Relaxed point defects in Ac2Ti3O9 (I4/mcm)

Each is one defect in a periodic cell, named by the atoms that it adds and removes. Nearby atoms may have rearranged, and its site needn't be the most stable one. Unless it was free, the lattice is the bulk crystal's, which may come from another functional.

Ti in place of one O atom (Ac16O71Ti25, charge +3, atomic moments summing to 1 μB), loosely relaxed in r2SCAN:
112
Lattice="0 10.8798 0 10.8798 0 0 2.72 2.72 -12.3995" pbc="T T T"
O 9.771 3.829 -12.38
O 12.503 4.315 -12.354
Ti 5.439 5.441 -12.381
Ti 10.884 5.442 -12.397
O 4.324 9.28 -12.386
O 7.032 9.765 -12.391
O 12.485 9.764 -12.353
Ti 5.437 10.889 -12.393
Ti 10.889 10.893 -12.389
O 3.821 12.005 -12.376
O 9.28 12.004 -12.376
O 12.006 12.502 -12.378
O 4.32 3.819 -12.35
O 9.763 9.295 -12.334
O 8.136 2.726 -10.462
O 5.452 5.464 -10.509
O 2.743 8.115 -10.455
O 8.124 8.119 -10.474
O 10.898 5.449 -10.443
O 5.431 10.92 -10.429
O 2.686 2.649 -10.263
O 10.932 10.954 -10.332
Ac 5.473 2.712 -10.16
Ac 10.863 2.743 -10.183
Ac 8.176 5.434 -10.19
Ac 2.726 5.477 -10.181
Ac 5.441 8.179 -10.182
Ac 10.89 8.151 -10.193
Ac 2.729 10.868 -10.18
Ac 8.151 10.875 -10.193
O 9.526 6.813 -8.452
O 12.25 9.507 -8.46
O 4.11 4.125 -8.386
O 6.796 4.085 -8.441
O 9.514 4.09 -8.443
O 12.233 4.079 -8.377
O 4.112 6.814 -8.42
O 6.818 6.786 -8.446
O 12.258 6.792 -8.418
O 4.073 9.536 -8.441
O 6.804 9.497 -8.445
O 9.496 9.505 -8.448
O 6.824 12.227 -8.424
O 9.547 12.251 -8.42
O 4.08 12.234 -8.268
Ti 2.771 2.83 -8.159
Ti 10.792 10.822 -8.093
Ti 8.153 2.746 -7.987
Ti 5.48 5.482 -7.954
Ti 10.857 5.467 -7.988
Ti 8.136 8.134 -8
Ti 2.728 8.155 -7.997
Ti 5.473 10.868 -7.989
O 12.322 12.187 -8.016
O 8.157 2.746 -6.198
O 5.498 5.492 -6.175
O 10.824 5.478 -6.201
O 8.146 8.145 -6.209
O 2.706 8.306 -6.199
O 5.402 10.809 -6.198
O 11.044 10.777 -6.231
Ti 2.06 11.706 -6.204
O 1.4 1.321 -4.409
Ti 8.149 2.738 -4.41
Ti 5.473 5.483 -4.382
Ti 10.844 5.471 -4.416
Ti 8.135 8.14 -4.424
Ti 2.713 8.16 -4.403
Ti 10.784 10.809 -4.408
Ti 5.465 10.865 -4.405
Ti 2.756 2.821 -4.234
O 4.049 1.324 -4.133
O 9.538 1.334 -3.984
O 6.797 1.369 -3.975
O 1.36 4.102 -4.024
O 4.114 4.096 -4.003
O 6.819 4.095 -3.952
O 9.525 4.074 -3.957
O 1.343 6.822 -3.984
O 4.071 6.806 -3.971
O 9.494 6.797 -3.951
O 4.082 9.516 -3.956
O 6.82 9.512 -3.956
O 9.516 9.487 -3.962
O 6.801 6.822 -3.948
O 1.368 9.551 -3.944
O 2.645 2.612 -2.16
Ac 5.468 2.729 -2.224
Ac 10.849 2.744 -2.24
Ac 8.162 5.438 -2.202
Ac 2.712 5.486 -2.216
Ac 5.434 8.174 -2.207
Ac 10.878 8.153 -2.218
Ac 2.742 10.862 -2.215
Ac 8.142 10.877 -2.223
O 5.458 5.472 -1.967
O 10.884 5.462 -1.957
O 5.442 10.902 -1.977
O 10.912 10.933 -1.952
O 8.177 2.683 -1.947
O 2.7 8.156 -1.943
O 8.166 8.154 -1.891
O 4.31 1.61 -0.067
O 1.123 3.819 -0.074
O 3.827 4.298 -0.111
Ti 0.008 0.008 -0.038
Ti 5.439 0.006 -0.006
O 6.564 3.835 -0.025
O 9.285 4.318 -0.013
Ti 0.007 5.443 -0.004
Ti 5.443 5.444 -0.006
O 3.829 9.772 -0.02

Ti in place of one O atom (Ac16O71Ti25, charge +5, atomic moments summing to 0.9 μB), relaxed in r2SCAN:
112
Lattice="0 10.8798 0 10.8798 0 0 2.72 2.72 -12.3995" pbc="T T T"
O 9.744 3.878 -12.357
Ti 10.876 5.471 -12.367
O 9.312 6.596 -12.397
Ti 2.73 8.188 -12.39
O 4.321 9.293 -12.375
O 3.85 12.034 -12.389
O 12.041 12.49 -12.391
O 4.295 3.844 -12.287
O 12.482 4.298 -12.316
Ti 5.428 5.451 -12.311
O 9.754 9.323 -12.293
O 12.483 9.763 -12.341
O 9.33 12.035 -12.312
O 8.117 2.743 -10.462
O 5.467 5.488 -10.473
O 8.075 8.125 -10.495
O 5.476 10.898 -10.485
O 10.914 5.479 -10.417
O 2.725 8.133 -10.416
Ac 10.811 2.772 -10.255
O 10.996 10.974 -10.257
O 2.625 2.615 -10.213
Ac 5.496 2.701 -10.173
Ac 2.707 5.5 -10.153
Ac 8.169 5.462 -10.178
Ac 10.897 8.15 -10.175
Ac 2.756 10.839 -10.186
Ac 8.116 10.878 -10.231
Ac 5.441 8.186 -10.149
O 9.498 4.111 -8.462
O 9.525 6.829 -8.457
O 9.482 9.524 -8.517
O 12.21 4.022 -8.376
O 4.072 4.096 -8.409
O 6.78 4.085 -8.44
O 4.097 6.818 -8.358
O 6.805 6.785 -8.417
O 12.271 6.807 -8.352
O 4.089 9.54 -8.44
O 6.801 9.51 -8.431
O 6.862 12.224 -8.414
O 4.174 12.258 -8.416
O 9.57 12.297 -8.429
Ti 2.728 2.753 -8.346
O 12.292 9.545 -8.347
Ti 10.72 10.868 -8.183
Ti 8.133 2.773 -7.987
Ti 10.834 5.463 -7.988
Ti 8.107 8.142 -7.995
Ti 2.736 8.174 -7.972
Ti 5.474 10.907 -7.959
Ti 5.456 5.458 -7.943
O 12.505 12.077 -7.828
O 10.835 10.599 -6.273
Ti 1.913 10.756 -6.322
O 8.168 2.787 -6.199
O 5.467 5.42 -6.167
O 10.787 5.453 -6.201
O 8.159 8.166 -6.209
O 2.638 8.762 -6.171
O 5.309 10.896 -6.168
O 1.781 1.256 -4.938
Ti 8.162 2.771 -4.417
Ti 5.464 5.449 -4.378
Ti 10.839 5.471 -4.42
Ti 8.104 8.132 -4.432
Ti 2.742 8.196 -4.353
Ti 10.712 10.796 -4.439
Ti 5.479 10.913 -4.369
Ti 2.726 2.737 -4.096
O 6.875 1.367 -3.98
O 9.643 1.39 -3.989
O 1.335 4.039 -4.033
O 4.074 4.065 -3.988
O 6.814 4.094 -3.956
O 1.347 6.848 -4.039
O 4.054 6.827 -4.036
O 6.791 6.818 -3.966
O 6.83 9.518 -3.951
O 1.362 9.648 -3.986
O 4.182 1.366 -3.884
O 9.511 4.108 -3.927
O 9.498 6.819 -3.939
O 4.087 9.536 -3.914
O 9.501 9.52 -3.932
O 2.52 2.561 -2.219
Ac 5.503 2.739 -2.195
Ac 2.705 5.499 -2.245
Ac 8.155 5.462 -2.204
Ac 10.883 8.147 -2.235
Ac 5.441 8.174 -2.218
Ac 2.78 10.846 -2.167
Ac 8.14 10.906 -2.205
Ac 10.787 2.814 -2.143
O 5.469 5.478 -1.991
O 2.672 8.156 -2.015
O 10.948 10.981 -1.964
O 8.172 2.695 -1.923
O 10.911 5.488 -1.94
O 8.154 8.16 -1.874
O 5.523 10.867 -1.94
O 3.843 4.262 -0.177
O 4.263 1.58 -0.099
O 4.302 7.031 -0.059
O 3.864 9.742 -0.06
Ti 10.886 10.899 -0.099
Ti 5.439 0.014 -0.01
O 1.14 3.842 -0.034
O 9.322 4.307 -0.027
Ti 5.427 5.453 -0.015
Ti 2.715 8.159 -0.006
Ti 8.169 8.176 0

Ti in place of one Ac atom (Ac15O72Ti25, charge +1), loosely relaxed in r2SCAN:
112
Lattice="0 10.8798 0 10.8798 0 0 2.72 2.72 -12.3995" pbc="T T T"
Ti 2.728 2.779 -12.391
O 9.777 3.844 -12.356
Ti 5.389 5.436 -12.396
Ti 10.95 5.443 -12.382
O 9.289 6.55 -12.355
Ti 2.719 8.102 -12.393
O 4.327 9.272 -12.388
O 9.775 9.271 -12.356
O 12.498 9.769 -12.391
O 3.839 11.988 -12.387
O 9.282 11.995 -12.381
O 6.559 12.488 -12.38
O 12.004 12.486 -12.394
O 5.484 5.431 -10.459
O 2.718 2.71 -10.448
O 8.157 2.735 -10.424
O 10.958 5.448 -10.424
O 8.141 8.143 -10.428
O 2.703 8.153 -10.449
O 5.433 10.872 -10.437
O 10.909 10.889 -10.424
Ac 8.157 5.435 -10.256
Ac 2.722 10.881 -10.255
Ac 8.163 10.88 -10.252
Ac 5.402 2.757 -10.246
Ac 10.934 2.761 -10.234
Ac 5.393 8.105 -10.25
Ac 10.924 8.119 -10.246
Ti 2.67 5.441 -9.121
O 3.952 4.198 -8.469
O 3.962 6.69 -8.485
O 6.786 9.503 -8.457
O 9.509 9.529 -8.458
O 6.816 12.22 -8.45
O 9.538 12.253 -8.451
O 6.757 4.053 -8.422
O 9.527 4.083 -8.436
O 12.336 4.178 -8.423
O 12.347 6.687 -8.401
O 6.779 6.795 -8.424
O 9.547 6.819 -8.441
O 4.082 9.504 -8.437
O 12.223 9.484 -8.426
O 12.25 12.25 -8.414
O 4.109 12.271 -8.431
Ti 2.734 2.583 -7.981
Ti 8.159 2.664 -8.021
Ti 5.562 5.436 -7.998
Ti 10.731 5.444 -7.978
Ti 8.153 8.213 -8.028
Ti 2.725 8.294 -7.986
Ti 5.497 10.875 -8.022
Ti 10.831 10.879 -8.017
O 2.748 2.685 -6.203
O 8.16 2.691 -6.231
O 5.444 5.441 -6.217
O 10.817 5.44 -6.199
O 2.75 8.193 -6.207
O 8.16 8.185 -6.236
O 5.466 10.869 -6.232
O 10.849 10.868 -6.227
Ti 2.731 2.712 -4.385
Ti 8.151 2.712 -4.416
Ti 5.44 5.437 -4.403
Ti 10.872 5.445 -4.383
Ti 2.724 8.158 -4.394
Ti 8.156 8.163 -4.423
Ti 5.449 10.874 -4.418
Ti 10.876 10.868 -4.411
O 4.088 1.342 -3.976
O 9.512 1.348 -3.975
O 1.354 1.361 -3.993
O 6.795 1.364 -3.98
O 1.373 4.087 -3.98
O 4.095 4.069 -3.973
O 6.809 4.087 -3.989
O 9.525 4.065 -3.977
O 1.354 6.808 -3.984
O 4.073 6.785 -3.964
O 6.789 6.813 -3.989
O 9.507 6.798 -3.977
O 1.375 9.523 -3.986
O 4.102 9.506 -3.971
O 6.818 9.53 -3.97
O 9.528 9.507 -3.977
Ac 10.881 2.711 -2.258
Ac 5.447 2.721 -2.218
Ac 2.718 5.426 -2.224
Ac 8.161 5.438 -2.242
Ac 5.449 8.157 -2.23
Ac 10.879 8.166 -2.221
Ac 2.719 10.881 -2.24
Ac 8.181 10.89 -2.22
O 2.733 2.701 -1.978
O 8.139 2.726 -1.951
O 10.879 5.454 -1.975
O 2.722 8.157 -1.958
O 10.903 10.86 -1.965
O 5.464 5.438 -1.947
O 8.154 8.157 -1.943
O 5.465 10.877 -1.942
O 9.749 1.574 -0.088
O 1.154 3.864 -0.077
O 9.244 4.367 -0.064
Ti 5.445 0.015 -0.004
O 1.654 1.073 -0.044
O 4.34 1.608 -0.005
O 3.844 4.319 -0.009
Ti 5.446 5.427 -0.004
O 4.333 7.043 0.001
Ti 2.709 8.162 -0.011
Ti 8.18 8.162 -0.005
